Relaxed structures from a DFT study of interstitial N in SiC (F-43m)

They can include metastable forms and reference structures, such as a clean host or a free molecule. Learned potentials proposed many of the starting structures, and made any amorphous part.

A periodic cell (C128NSi128, charge +1), relaxed in r2SCAN:
257
Lattice="-8.7133 8.7133 8.7133 8.7133 -8.7133 8.7133 8.7133 8.7133 -8.7133" pbc="T T T"
C 7.631 7.631 -7.626
Si 8.727 6.548 -6.538
Si 6.535 8.714 -6.534
Si 8.722 4.359 -4.359
Si 13.069 4.351 -4.352
Si 6.544 6.532 -4.365
Si 6.529 10.888 -4.356
C 7.631 3.276 -3.272
C 5.452 5.446 -3.275
C 9.808 5.446 -3.269
C 7.63 7.617 -3.27
C 5.453 9.774 -3.278
Si 4.36 2.198 -2.185
Si 8.723 2.191 -2.18
Si 6.54 4.362 -2.181
Si 10.896 4.357 -2.178
Si 4.359 6.529 -2.182
Si 8.719 6.532 -2.178
Si 6.541 8.695 -2.181
Si 4.362 10.836 -2.194
C 3.267 1.112 -1.089
C 7.636 1.113 -1.088
C 5.448 3.277 -1.09
C 9.809 3.272 -1.089
C 14.152 3.272 -1.089
C 3.267 5.446 -1.089
C 7.629 5.446 -1.089
C 5.448 7.614 -1.089
C 3.267 9.779 -1.089
C 7.634 9.78 -1.091
C 5.472 11.91 -1.093
C 3.267 13.542 -1.089
Si 4.365 0.054 0.016
Si 2.174 2.198 0.007
Si 6.541 2.197 0.002
Si 10.891 2.174 -0.002
Si 4.358 4.362 0.003
Si 8.719 4.36 0
Si 13.065 4.357 0
Si 2.175 6.529 0.004
Si 6.54 6.53 0.003
Si 4.36 8.693 0.007
Si 8.722 8.701 0.002
Si 2.172 10.836 0.017
Si 6.562 10.843 0.013
Si 0.018 13.071 -0.016
Si 4.428 12.843 0.142
C 1.083 1.114 1.102
C 5.453 1.117 1.1
C 9.798 1.082 1.084
C 14.161 1.088 1.087
C 3.266 3.278 1.096
C 7.629 3.275 1.091
C 11.98 3.263 1.089
C 1.082 5.446 1.097
C 5.45 5.446 1.095
C 9.808 5.446 1.091
C 3.267 7.614 1.097
C 7.631 7.616 1.093
C 1.081 9.774 1.1
C 5.451 9.777 1.103
C -1.069 11.986 1.081
C 1.149 14.176 1.05
C 3.277 -0.993 1.161
C 3.254 11.874 1.172
Si 4.343 -2.17 2.188
Si 6.53 0.004 2.178
Si 10.887 -0.023 2.157
Si 2.173 0.062 2.229
Si -0.009 2.196 2.189
Si 4.358 2.199 2.191
Si 8.709 2.172 2.171
Si 13.068 2.17 2.173
Si 2.173 4.363 2.188
Si 6.54 4.36 2.183
Si 10.891 4.351 2.174
Si -0.01 6.532 2.187
Si 4.36 6.529 2.188
Si 8.721 6.533 2.18
Si 2.176 8.692 2.192
Si 6.544 8.696 2.189
Si 4.363 10.825 2.235
Si 0.005 10.888 2.178
Si -2.166 13.075 2.167
Si 2.194 13.06 2.189
C 11.983 1.049 3.235
C 3.268 -3.268 3.27
C 1.093 -1.077 3.273
C 5.441 -1.087 3.266
C 9.794 -1.1 3.255
C 14.165 -1.1 3.258
C -1.092 1.092 3.27
C 3.27 1.127 3.297
C 7.622 1.086 3.265
C 1.08 3.279 3.28
C 5.451 3.277 3.276
C 9.804 3.254 3.26
C 14.155 3.266 3.27
C -1.109 5.447 3.282
C 3.267 5.446 3.277
C 7.635 5.445 3.274
C 1.082 7.614 3.277
C 5.453 7.613 3.28
C -1.088 9.806 3.265
C 3.264 9.762 3.301
C 7.626 9.799 3.271
C 1.093 11.979 3.265
C 5.444 11.968 3.275
C -1.07 14.161 3.253
Si 10.887 -2.185 4.348
Si 8.704 -0.018 4.346
Si 13.071 -0.022 4.343
Si 10.884 2.112 4.3
Si 8.716 4.347 4.349
Si 13.054 4.347 4.346
Si -2.17 10.909 4.347
Si 8.707 -4.354 4.352
Si 2.179 -2.174 4.361
Si 6.526 -2.18 4.355
Si -0.003 0.005 4.363
Si 4.354 0.008 4.362
Si 2.174 2.2 4.376
Si 6.534 2.176 4.355
Si -0.013 4.361 4.368
Si 4.359 4.362 4.367
Si -2.193 6.548 4.36
Si 2.175 6.529 4.367
Si 6.546 6.531 4.367
Si -0.001 8.715 4.356
Si 4.36 8.69 4.379
Si 2.18 10.883 4.363
Si 6.538 10.886 4.365
C 7.618 -5.438 5.445
C 11.981 -5.435 5.439
C 5.44 -3.267 5.445
C 9.797 -3.268 5.441
C 3.266 -1.085 5.446
C 7.617 -1.097 5.443
C 11.98 -1.1 5.439
C 5.447 1.09 5.448
C 9.796 1.064 5.433
C 11.993 3.161 5.364
C 7.63 3.26 5.446
C -1.097 7.631 5.448
C -3.262 9.828 5.433
C 1.086 9.801 5.449
C 3.268 11.976 5.446
C 1.084 1.096 5.45
C -1.111 3.273 5.454
C 3.268 3.279 5.459
C 1.079 5.446 5.454
C 5.454 5.445 5.454
C 9.838 5.43 5.461
C -3.328 5.463 5.485
C 3.266 7.612 5.46
C 7.643 7.62 5.454
C 5.449 9.795 5.451
Si 10.819 4.129 6.394
Si -4.311 6.763 6.434
Si 8.707 -6.517 6.534
Si 6.528 -4.354 6.535
Si 10.89 -4.351 6.532
Si 4.352 -2.178 6.535
Si 8.708 -2.184 6.533
Si 2.177 0.004 6.537
Si 6.525 -0.012 6.533
Si 10.887 -0.021 6.529
Si 8.685 2.13 6.523
Si -0.008 2.179 6.539
Si 4.358 2.182 6.538
Si 2.174 4.36 6.542
Si 6.542 4.354 6.536
Si -0.009 6.537 6.537
Si 4.36 6.53 6.542
Si 8.732 6.534 6.549
Si 2.176 8.709 6.538
Si 6.542 8.713 6.539
Si -2.151 8.762 6.525
Si 4.357 10.888 6.537
Si -2.198 4.358 6.552
C 7.612 -7.6 7.623
C 9.799 -5.436 7.625
C 3.267 -3.267 7.624
C 7.618 -3.267 7.625
C 1.095 -1.093 7.624
C 5.439 -1.093 7.625
C 9.799 -1.099 7.624
C 3.267 1.093 7.624
C 7.613 1.066 7.626
C 9.776 3.197 7.628
C 1.08 3.269 7.625
C 5.454 3.269 7.624
C -1.106 5.446 7.625
C 3.267 5.445 7.624
C 7.64 5.446 7.624
N -5.446 6.153 7.624
C 1.08 7.622 7.624
C 5.454 7.622 7.625
C -3.239 7.696 7.623
C 3.267 9.798 7.624
Si 8.685 -8.664 8.724
Si 6.525 -6.522 8.715
Si 8.707 -4.351 8.717
Si 2.182 -2.178 8.713
Si 6.528 -2.181 8.714
Si 4.357 0.004 8.712
Si 8.707 -0.019 8.716
Si 2.176 2.182 8.711
Si 6.542 2.179 8.71
Si -0.008 4.354 8.713
Si 4.36 4.36 8.707
Si -2.198 6.534 8.699
Si 2.174 6.53 8.706
Si 6.543 6.537 8.712
Si -0.008 8.713 8.709
Si 4.358 8.709 8.711
Si -6.581 6.763 8.815
C 7.616 -5.437 9.807
C 5.439 -3.267 9.804
C 3.268 -1.084 9.803
C 7.617 -1.097 9.806
C 1.087 1.09 9.8
C 5.45 1.096 9.799
C -1.096 3.26 9.802
C 3.266 3.279 9.79
C -3.304 5.43 9.788
C 1.08 5.445 9.795
C 5.455 5.446 9.794
C -1.109 7.62 9.795
C 3.268 7.612 9.789
Si 6.525 -4.355 10.894
Si 4.355 -2.174 10.888
Si 2.18 0.008 10.887
Si 6.537 0.005 10.886
Si 0 2.176 10.894
Si 4.36 2.2 10.872
Si -2.182 4.347 10.899
Si 2.175 4.362 10.882
Si -0.012 6.531 10.882
Si 4.359 6.529 10.881
C 3.266 -3.268 11.979
C 1.093 -1.087 11.983
C 5.441 -1.077 11.976
C 3.264 1.127 11.951
C 1.083 3.277 11.973
C 5.454 3.279 11.968
C -1.101 5.445 11.974
C 3.267 5.446 11.972
Si 4.361 0.062 13.02
Si 2.191 -2.17 13.061
Si 0.004 0.004 13.071
Si 2.176 2.199 13.058
Si 4.361 4.363 13.061
C 3.257 -0.993 14.087
C 1.081 1.117 14.149
Si 2.169 0.054 15.233
C 1.06 -1.018 16.339

A periodic cell (C128NSi128, net moment 1 μB), relaxed in r2SCAN:
257
Lattice="-8.7133 8.7133 8.7133 8.7133 -8.7133 8.7133 8.7133 8.7133 -8.7133" pbc="T T T"
Si 6.533 8.716 -6.533
C 5.436 11.982 -5.431
Si 6.546 6.531 -4.368
Si 6.529 10.888 -4.351
C 7.635 3.28 -3.275
C 5.453 5.447 -3.275
C 9.81 5.446 -3.274
C 7.632 7.614 -3.272
C 5.454 9.772 -3.276
Si 4.36 2.196 -2.183
Si 8.728 2.198 -2.181
Si 13.067 2.179 -2.179
Si 6.542 4.362 -2.182
Si 10.897 4.359 -2.181
Si 4.359 6.53 -2.181
Si 8.722 6.53 -2.181
Si 6.544 8.693 -2.18
Si 4.366 10.843 -2.188
C 3.266 1.113 -1.089
C 7.648 1.126 -1.088
C 11.979 1.089 -1.089
C 5.45 3.279 -1.09
C 9.813 3.278 -1.088
C 14.145 3.278 -1.089
C 3.266 5.446 -1.089
C 7.631 5.446 -1.089
C 5.45 7.613 -1.088
C 3.266 9.778 -1.089
C 7.649 9.764 -1.089
C 5.508 11.878 -1.089
C 3.266 13.535 -1.089
Si 4.368 0.049 0.014
Si 8.709 0.005 -0.003
Si 13.07 0 -0.001
Si 2.172 2.196 0.006
Si 6.544 2.199 0.003
Si 10.892 2.179 0.002
Si 4.358 4.362 0.003
Si 8.722 4.361 0.003
Si 13.062 4.359 0.004
Si 2.173 6.53 0.004
Si 6.542 6.53 0.004
Si 4.36 8.695 0.006
Si 8.729 8.694 0.003
Si 2.166 10.843 0.011
Si 6.574 10.831 0.007
Si 4.433 12.852 0.079
C 1.143 14.181 1.034
C 16.338 -1.078 1.087
C 1.076 1.119 1.102
C 5.455 1.121 1.1
C 9.8 1.086 1.088
C 14.156 1.093 1.091
C 3.265 3.279 1.095
C 7.631 3.278 1.094
C 11.979 3.266 1.095
C 1.079 5.447 1.098
C 5.45 5.445 1.096
C 9.809 5.446 1.096
C 3.266 7.613 1.095
C 7.634 7.613 1.096
C 1.078 9.772 1.099
C 5.456 9.772 1.101
C -1.077 11.982 1.082
C 3.265 -0.991 1.151
C 3.266 11.878 1.153
Si 6.53 0.005 2.175
Si 10.888 -0.02 2.162
Si 2.172 0.059 2.218
Si -0.012 2.197 2.189
Si 4.357 2.199 2.189
Si 8.711 2.176 2.177
Si 13.065 2.174 2.183
Si 2.172 4.362 2.188
Si 6.542 4.361 2.187
Si 10.892 4.353 2.186
Si -0.014 6.531 2.191
Si 4.359 6.53 2.187
Si 8.723 6.532 2.189
Si -2.179 8.716 2.178
Si 2.174 8.693 2.189
Si 6.543 8.695 2.189
Si 4.361 10.832 2.219
Si 0.003 10.888 2.174
Si 2.199 13.063 2.161
Si 0.017 15.258 2.161
C 11.98 1.051 3.241
C -1.071 14.162 3.248
C 1.091 -1.078 3.267
C 5.438 -1.089 3.257
C 9.794 -1.101 3.257
C 14.163 -1.099 3.259
C -1.093 1.093 3.271
C 3.267 1.127 3.294
C 7.62 1.086 3.266
C 1.08 3.28 3.28
C 5.449 3.278 3.276
C 9.802 3.256 3.268
C -1.111 5.448 3.288
C 3.266 5.446 3.277
C 7.635 5.444 3.28
C 11.978 5.446 3.278
C 1.083 7.614 3.277
C 5.451 7.613 3.28
C -1.088 9.806 3.265
C 3.265 9.764 3.295
C 7.625 9.799 3.27
C 1.096 11.982 3.254
C 5.443 11.969 3.268
Si 2.18 -2.175 4.349
Si 6.522 -2.181 4.347
Si 10.887 -2.184 4.349
Si 8.702 -0.018 4.347
Si 13.071 -0.02 4.347
Si 10.884 2.118 4.317
Si -2.17 10.91 4.347
Si 0.012 13.073 4.345
Si -0.002 0.002 4.358
Si 4.352 0.005 4.354
Si 2.174 2.198 4.374
Si 6.532 2.176 4.356
Si 8.719 4.349 4.365
Si 13.046 4.349 4.375
Si -0.013 4.36 4.37
Si 4.358 4.361 4.367
Si -2.198 6.545 4.375
Si 2.174 6.53 4.367
Si 6.544 6.532 4.369
Si -0.001 8.716 4.356
Si 4.358 8.694 4.375
Si 2.18 10.887 4.353
Si 6.535 10.889 4.359
Si 4.354 13.067 4.35
C 7.614 -5.436 5.442
C 11.981 -5.434 5.441
C 5.436 -3.268 5.44
C 9.795 -3.268 5.441
C 3.265 -1.088 5.441
C 7.611 -1.101 5.44
C 11.979 -1.101 5.441
C 1.086 1.093 5.448
C 5.442 1.086 5.446
C 9.789 1.058 5.435
C 11.979 3.165 5.383
C 7.623 3.256 5.448
C -1.092 7.636 5.449
C -3.257 9.832 5.435
C 1.089 9.806 5.445
C 5.445 9.799 5.448
C 3.267 11.979 5.441
C -1.104 3.269 5.454
C 3.266 3.278 5.459
C 1.081 5.446 5.455
C 5.451 5.446 5.455
C 9.83 5.43 5.476
C -3.325 5.467 5.502
C 3.265 7.614 5.459
C 7.634 7.625 5.453
Si 8.701 -6.515 6.534
Si 6.524 -4.352 6.533
Si 10.888 -4.351 6.533
Si 4.348 -2.181 6.532
Si 8.704 -2.184 6.532
Si 2.178 0 6.534
Si 6.516 -0.02 6.533
Si 10.885 -0.018 6.53
Si 8.672 2.118 6.53
Si -0.005 2.174 6.539
Si 4.356 2.179 6.537
Si 10.812 4.139 6.457
Si 2.174 4.36 6.542
Si 6.541 4.353 6.537
Si -0.009 6.538 6.538
Si 4.358 6.532 6.542
Si -4.313 6.76 6.491
Si 2.176 8.713 6.537
Si 6.537 8.719 6.539
Si -2.141 8.772 6.53
Si -2.197 4.349 6.558
Si 8.727 6.543 6.553
C 7.597 -7.587 7.624
C 9.795 -5.434 7.626
C 3.266 -3.268 7.625
C 7.614 -3.267 7.625
C 1.1 -1.1 7.624
C 5.432 -1.1 7.625
C 9.795 -1.101 7.624
C 3.266 1.089 7.625
C 7.596 1.051 7.626
C 9.738 3.165 7.625
C 1.082 3.266 7.625
C 5.45 3.266 7.624
C -1.101 5.446 7.626
C 3.266 5.446 7.625
C 7.633 5.446 7.624
N -5.447 6.207 7.625
C 1.082 7.626 7.624
C 5.45 7.626 7.626
C -3.207 7.722 7.624
Si 8.673 -8.655 8.719
Si 6.517 -6.515 8.717
Si 8.703 -4.351 8.718
Si 2.184 -2.181 8.717
Si 6.523 -2.183 8.717
Si 4.354 0 8.715
Si 8.701 -0.02 8.716
Si 2.176 2.179 8.712
Si 6.537 2.174 8.71
Si 8.729 4.349 8.692
Si -0.009 4.353 8.712
Si 4.358 4.359 8.707
Si -2.195 6.543 8.696
Si 2.174 6.532 8.707
Si 6.541 6.538 8.711
Si -6.581 6.76 8.759
C 7.61 -5.434 9.811
C 5.436 -3.267 9.81
C 3.267 -1.088 9.809
C 7.614 -1.099 9.808
C 1.09 1.086 9.804
C 5.446 1.093 9.802
C -1.091 3.256 9.802
C 3.266 3.278 9.791
C -3.298 5.43 9.774
C 1.081 5.446 9.795
C 5.452 5.446 9.794
C -1.102 7.625 9.796
C 3.267 7.614 9.79
Si 6.52 -4.353 10.904
Si 4.353 -2.175 10.9
Si 2.18 0.005 10.895
Si 0 2.176 10.894
Si 4.358 2.198 10.876
Si -2.187 4.349 10.885
Si 2.174 4.361 10.882
Si 6.545 4.36 10.879
Si -4.376 6.543 10.877
Si -0.012 6.532 10.881
Si 4.358 6.53 10.882
C 1.094 -1.089 11.993
C 5.441 -1.078 11.983
C 3.265 1.126 11.956
C 1.084 3.278 11.973
C 5.452 3.28 11.969
C -5.446 5.446 11.971
C -1.103 5.444 11.969
C 3.266 5.446 11.973
Si 4.36 0.059 13.031
Si 2.195 -2.171 13.086
Si 0.002 0.005 13.074
Si 2.175 2.199 13.06
Si -0.01 4.361 13.062
Si 4.36 4.362 13.062
C 3.267 -0.991 14.098
C 1.077 1.121 14.149
Si 2.164 0.049 15.236
C 1.026 -0.991 16.339
